Relaxed structures from a DFT study of cyclo[C(C)CCHCHCHCH] adsorbed on Mo(110)

They can include metastable forms and reference structures, such as a clean host or a free molecule. Learned potentials proposed many of the starting structures, and made any amorphous part.

A slab (C7H4Mo64), relaxed in rev-vdW-DF2 with the first 32 atoms held:
75
Lattice="10.9074 0 0 -3.6358 10.2836 0 0 0 22.5" pbc="T T F"
Mo 0 0 6
Mo 2.727 0 6
Mo 5.454 0 6
Mo 8.181 0 6
Mo -0.909 2.571 6
Mo 1.818 2.571 6
Mo 4.545 2.571 6
Mo 7.272 2.571 6
Mo -1.818 5.142 6
Mo 0.909 5.142 6
Mo 3.636 5.142 6
Mo 6.363 5.142 6
Mo -2.727 7.713 6
Mo 0 7.713 6
Mo 2.727 7.713 6
Mo 5.454 7.713 6
Mo 0.909 1.285 8.226
Mo 3.636 1.285 8.226
Mo 6.363 1.285 8.226
Mo 9.089 1.285 8.226
Mo 0 3.856 8.226
Mo 2.727 3.856 8.226
Mo 5.454 3.856 8.226
Mo 8.181 3.856 8.226
Mo -0.909 6.427 8.226
Mo 1.818 6.427 8.226
Mo 4.545 6.427 8.226
Mo 7.272 6.427 8.226
Mo -1.818 8.998 8.226
Mo 0.909 8.998 8.226
Mo 3.636 8.998 8.226
Mo 6.363 8.998 8.226
Mo 1.783 2.542 10.439
Mo 9.087 5.145 10.447
Mo 3.66 5.174 10.438
Mo 5.469 7.724 10.448
Mo 7.263 10.254 10.444
Mo 2.714 0.005 10.496
Mo 4.555 2.559 10.454
Mo 7.26 2.582 10.465
Mo 9.996 2.553 10.473
Mo 0.925 5.141 10.477
Mo 6.366 5.156 10.45
Mo -2.726 7.714 10.47
Mo 0.004 7.716 10.459
Mo 2.742 7.712 10.475
Mo 1.82 10.274 10.45
Mo 4.548 10.281 10.463
Mo 2.811 3.792 12.496
Mo 3.747 1.224 12.626
Mo 6.374 1.246 12.596
Mo 9.116 1.284 12.589
Mo 8.14 3.863 12.605
Mo -0.909 6.413 12.619
Mo 7.289 6.427 12.596
Mo 0.922 8.969 12.634
Mo 3.62 8.977 12.596
Mo 6.388 9.026 12.595
Mo -1.815 9.051 12.616
Mo 0.956 1.387 12.748
Mo -0.095 3.9 12.652
Mo 1.682 6.415 12.726
Mo 4.545 6.365 12.662
Mo 5.522 3.83 12.781
C 1.343 3.093 13.943
C 2.566 5.29 14.32
C 2.438 3.84 14.583
C 3.71 3.121 14.675
C 3.787 5.973 14.784
H 3.649 2.041 14.924
C 4.971 3.79 14.962
C 4.986 5.228 15.002
H 3.696 6.957 15.251
H 5.758 3.241 15.484
H 5.85 5.717 15.458

A slab (C7H4Mo64), relaxed in rev-vdW-DF2 with the first 32 atoms held:
75
Lattice="10.9074 0 0 -3.6358 10.2836 0 0 0 22.5" pbc="T T F"
Mo 0 0 6
Mo 2.727 0 6
Mo 5.454 0 6
Mo 8.181 0 6
Mo -0.909 2.571 6
Mo 1.818 2.571 6
Mo 4.545 2.571 6
Mo 7.272 2.571 6
Mo -1.818 5.142 6
Mo 0.909 5.142 6
Mo 3.636 5.142 6
Mo 6.363 5.142 6
Mo -2.727 7.713 6
Mo 0 7.713 6
Mo 2.727 7.713 6
Mo 5.454 7.713 6
Mo 0.909 1.285 8.226
Mo 3.636 1.285 8.226
Mo 6.363 1.285 8.226
Mo 9.089 1.285 8.226
Mo 0 3.856 8.226
Mo 2.727 3.856 8.226
Mo 5.454 3.856 8.226
Mo 8.181 3.856 8.226
Mo -0.909 6.427 8.226
Mo 1.818 6.427 8.226
Mo 4.545 6.427 8.226
Mo 7.272 6.427 8.226
Mo -1.818 8.998 8.226
Mo 0.909 8.998 8.226
Mo 3.636 8.998 8.226
Mo 6.363 8.998 8.226
Mo 0.017 0.036 10.439
Mo -1.819 5.149 10.45
Mo 0.902 5.122 10.443
Mo 3.586 5.12 10.437
Mo 5.473 7.752 10.446
Mo 5.453 0.006 10.463
Mo 8.198 0.024 10.458
Mo -0.91 2.575 10.467
Mo 1.82 2.55 10.463
Mo 4.539 2.569 10.465
Mo 7.26 2.581 10.462
Mo 6.345 5.15 10.476
Mo -2.724 7.726 10.473
Mo 0.025 7.7 10.484
Mo 2.729 7.711 10.469
Mo -0.899 10.276 10.468
Mo 0.891 1.254 12.594
Mo 3.634 1.287 12.613
Mo 6.341 1.326 12.623
Mo 9.088 1.256 12.598
Mo 2.728 3.819 12.599
Mo -0.047 3.863 12.576
Mo 5.496 3.864 12.632
Mo 8.161 3.879 12.62
Mo -0.891 6.404 12.62
Mo 4.519 6.436 12.566
Mo -1.838 8.982 12.59
Mo 0.879 8.991 12.637
Mo 3.577 9.107 12.644
Mo 7.349 6.377 12.687
Mo 6.322 8.943 12.709
Mo 1.771 6.385 12.801
C 5.976 7.307 13.971
C 3.599 7.799 14.297
C 4.726 6.913 14.619
C 2.912 5.162 14.721
C 4.36 5.491 14.667
C 2.249 7.509 14.796
H 2.659 4.124 15.014
H 5.078 4.749 15.059
C 1.928 6.153 15.076
H 1.625 8.324 15.19
H 0.995 5.857 15.559

A slab (C7H4Mo64), relaxed in rev-vdW-DF2 with the first 32 atoms held:
75
Lattice="10.9074 0 0 -3.6358 10.2836 0 0 0 22.5" pbc="T T F"
Mo 0 0 6
Mo 2.727 0 6
Mo 5.454 0 6
Mo 8.181 0 6
Mo -0.909 2.571 6
Mo 1.818 2.571 6
Mo 4.545 2.571 6
Mo 7.272 2.571 6
Mo -1.818 5.142 6
Mo 0.909 5.142 6
Mo 3.636 5.142 6
Mo 6.363 5.142 6
Mo -2.727 7.713 6
Mo 0 7.713 6
Mo 2.727 7.713 6
Mo 5.454 7.713 6
Mo 0.909 1.285 8.226
Mo 3.636 1.285 8.226
Mo 6.363 1.285 8.226
Mo 9.089 1.285 8.226
Mo 0 3.856 8.226
Mo 2.727 3.856 8.226
Mo 5.454 3.856 8.226
Mo 8.181 3.856 8.226
Mo -0.909 6.427 8.226
Mo 1.818 6.427 8.226
Mo 4.545 6.427 8.226
Mo 7.272 6.427 8.226
Mo -1.818 8.998 8.226
Mo 0.909 8.998 8.226
Mo 3.636 8.998 8.226
Mo 6.363 8.998 8.226
Mo 1.863 2.603 10.422
Mo 4.549 2.596 10.444
Mo 7.27 2.57 10.446
Mo 5.443 7.675 10.441
Mo 7.258 10.243 10.447
Mo 5.441 0.01 10.462
Mo -0.9 2.572 10.46
Mo -1.812 5.144 10.459
Mo 0.928 5.138 10.486
Mo 6.365 5.134 10.473
Mo 3.646 5.152 10.456
Mo -0.013 7.714 10.475
Mo 2.724 7.708 10.464
Mo 8.165 7.697 10.471
Mo -0.92 10.277 10.47
Mo 4.546 10.263 10.467
Mo 0.908 1.306 12.507
Mo 6.356 1.28 12.598
Mo 8.206 3.836 12.61
Mo -0.067 3.86 12.629
Mo 5.482 3.851 12.59
Mo -0.908 6.422 12.629
Mo 1.823 6.403 12.607
Mo 4.562 6.441 12.594
Mo 7.298 6.479 12.617
Mo 0.938 8.962 12.602
Mo 3.656 8.994 12.589
Mo 3.704 1.278 12.7
Mo 9.003 1.316 12.663
Mo 2.731 3.778 12.722
Mo 6.427 9.048 12.712
Mo -1.712 9.006 12.767
C 10.429 0.401 13.94
C 1.966 0.261 14.328
C 0.702 0.98 14.584
C 0.789 2.446 14.651
C 3.205 0.906 14.812
H -0.144 2.988 14.906
C 2.05 3.129 14.909
C 3.244 2.34 14.981
H 3.974 0.306 15.306
H 4.132 2.782 15.438
H 2.027 4.09 15.43

A slab (C7H4Mo64), relaxed in rev-vdW-DF2 with the first 32 atoms held:
75
Lattice="10.9074 0 0 -3.6358 10.2836 0 0 0 22.5" pbc="T T F"
Mo 0 0 6
Mo 2.727 0 6
Mo 5.454 0 6
Mo 8.181 0 6
Mo -0.909 2.571 6
Mo 1.818 2.571 6
Mo 4.545 2.571 6
Mo 7.272 2.571 6
Mo -1.818 5.142 6
Mo 0.909 5.142 6
Mo 3.636 5.142 6
Mo 6.363 5.142 6
Mo -2.727 7.713 6
Mo 0 7.713 6
Mo 2.727 7.713 6
Mo 5.454 7.713 6
Mo 0.909 1.285 8.226
Mo 3.636 1.285 8.226
Mo 6.363 1.285 8.226
Mo 9.089 1.285 8.226
Mo 0 3.856 8.226
Mo 2.727 3.856 8.226
Mo 5.454 3.856 8.226
Mo 8.181 3.856 8.226
Mo -0.909 6.427 8.226
Mo 1.818 6.427 8.226
Mo 4.545 6.427 8.226
Mo 7.272 6.427 8.226
Mo -1.818 8.998 8.226
Mo 0.909 8.998 8.226
Mo 3.636 8.998 8.226
Mo 6.363 8.998 8.226
Mo 2.762 0.029 10.439
Mo 4.554 2.601 10.444
Mo 6.348 5.131 10.449
Mo 2.73 7.71 10.447
Mo 8.156 7.681 10.438
Mo 5.456 0.018 10.473
Mo 10.897 0.012 10.454
Mo -0.911 2.581 10.45
Mo 1.831 2.567 10.496
Mo 7.269 2.574 10.463
Mo 0.905 5.139 10.459
Mo 3.635 5.141 10.47
Mo 9.074 5.143 10.475
Mo -0.016 7.714 10.477
Mo 5.45 7.698 10.45
Mo 4.557 10.273 10.464
Mo -1.903 9.063 12.496
Mo 0.798 1.347 12.625
Mo 6.336 1.287 12.589
Mo 9.078 1.325 12.596
Mo 2.724 3.804 12.616
Mo 5.428 3.828 12.595
Mo -0.014 3.886 12.635
Mo 8.196 3.877 12.596
Mo 1.817 6.443 12.619
Mo 4.527 6.428 12.596
Mo 3.676 8.992 12.605
Mo 3.589 1.184 12.748
Mo -0.774 6.44 12.727
Mo 7.271 6.491 12.662
Mo 1.004 8.955 12.652
Mo 6.294 9.025 12.779
C -0.434 9.762 13.943
C -1.658 7.566 14.321
C -1.53 9.016 14.583
C -2.801 9.736 14.672
C 8.027 6.884 14.785
H 0.895 0.532 14.919
C 6.829 7.63 15.002
C 6.845 9.068 14.96
H 8.117 5.899 15.25
H 5.964 7.142 15.458
H 6.058 9.618 15.48

A slab (C7H4Mo64), relaxed in rev-vdW-DF2 with the first 32 atoms held:
75
Lattice="10.9074 0 0 -3.6358 10.2836 0 0 0 22.5" pbc="T T F"
Mo 0 0 6
Mo 2.727 0 6
Mo 5.454 0 6
Mo 8.181 0 6
Mo -0.909 2.571 6
Mo 1.818 2.571 6
Mo 4.545 2.571 6
Mo 7.272 2.571 6
Mo -1.818 5.142 6
Mo 0.909 5.142 6
Mo 3.636 5.142 6
Mo 6.363 5.142 6
Mo -2.727 7.713 6
Mo 0 7.713 6
Mo 2.727 7.713 6
Mo 5.454 7.713 6
Mo 0.909 1.285 8.226
Mo 3.636 1.285 8.226
Mo 6.363 1.285 8.226
Mo 9.089 1.285 8.226
Mo 0 3.856 8.226
Mo 2.727 3.856 8.226
Mo 5.454 3.856 8.226
Mo 8.181 3.856 8.226
Mo -0.909 6.427 8.226
Mo 1.818 6.427 8.226
Mo 4.545 6.427 8.226
Mo 7.272 6.427 8.226
Mo -1.818 8.998 8.226
Mo 0.909 8.998 8.226
Mo 3.636 8.998 8.226
Mo 6.363 8.998 8.226
Mo 1.833 2.59 10.443
Mo -1.795 5.169 10.425
Mo 0.94 5.166 10.444
Mo -0.009 7.716 10.45
Mo 1.777 10.24 10.399
Mo 4.513 10.27 10.448
Mo 2.691 0.013 10.471
Mo 10.876 0.024 10.509
Mo -0.887 2.599 10.495
Mo 4.561 2.554 10.469
Mo 7.289 2.561 10.464
Mo 3.671 5.127 10.48
Mo 6.379 5.128 10.473
Mo 2.731 7.697 10.467
Mo 5.46 7.7 10.462
Mo 8.17 7.727 10.455
Mo 6.208 1.14 12.615
Mo 3.577 1.283 12.628
Mo 0.009 3.833 12.642
Mo 2.804 3.84 12.579
Mo 1.826 6.391 12.591
Mo 4.58 6.411 12.603
Mo -0.885 6.456 12.577
Mo 7.277 6.465 12.608
Mo -1.798 8.979 12.622
Mo 0.892 8.974 12.587
Mo 3.599 8.957 12.572
Mo 6.392 8.996 12.619
Mo 8.954 1.232 12.73
Mo 5.603 3.783 12.695
Mo 8.278 4.056 12.658
Mo 0.987 1.313 12.799
C 7.207 2.554 13.81
C 9.602 3.006 14.182
C 8.414 2.25 14.58
C 0.065 2.642 14.645
C 10.019 0.373 14.836
C 0.296 1.228 14.91
C 8.685 0.875 14.962
H 6.531 9.594 15.102
H 0.65 3.352 15.244
H 7.868 0.214 15.261
H 1.101 0.935 15.592
